Relaxed crystal structures

Ta2AsTe (P-6m2), relaxed in r2SCAN:
{"group": "P-6m2", "cell": {"a": 3.533, "c": 7.146}, "sites": [["Ta", "2g", 0, 0, 0.2294], ["As", "1c", "1/3", "2/3", 0], ["Te", "1d", "1/3", "2/3", 0.5]]}

ScAg7As (P4/nmm), relaxed in r2SCAN:
{"group": "P4/nmm", "origin": 2, "cell": {"a": 3.991, "c": 20.183}, "sites": [["Sc", "2c", 0.25, 0.25, 0.0599], ["As", "2c", 0.25, 0.25, 0.9265], ["Ag", "4f", 0.75, 0.25, 0.1825], ["Ag", "2c", 0.25, 0.25, 0.2869], ["Ag", "2c", 0.25, 0.25, 0.7099], ["Ag", "4f", 0.75, 0.25, 0.3943], ["Ag", "2c", 0.25, 0.25, 0.499]]}

ScAg8As (Cmcm), relaxed in r2SCAN:
{"group": "Cmcm", "cell": {"a": 4.031, "b": 44.337, "c": 3.985}, "sites": [["Sc", "4c", 0, 0.2772, 0.25], ["As", "4c", 0, 0.2165, 0.25], ["Ag", "4c", 0, 0.3799, 0.25], ["Ag", "4c", 0, 0.119, 0.25], ["Ag", "4c", 0, 0.4759, 0.25], ["Ag", "4c", 0, 0.0236, 0.25], ["Ag", "4c", 0, 0.5715, 0.25], ["Ag", "4c", 0, 0.9282, 0.25], ["Ag", "4c", 0, 0.6672, 0.25], ["Ag", "4c", 0, 0.8324, 0.25]]}
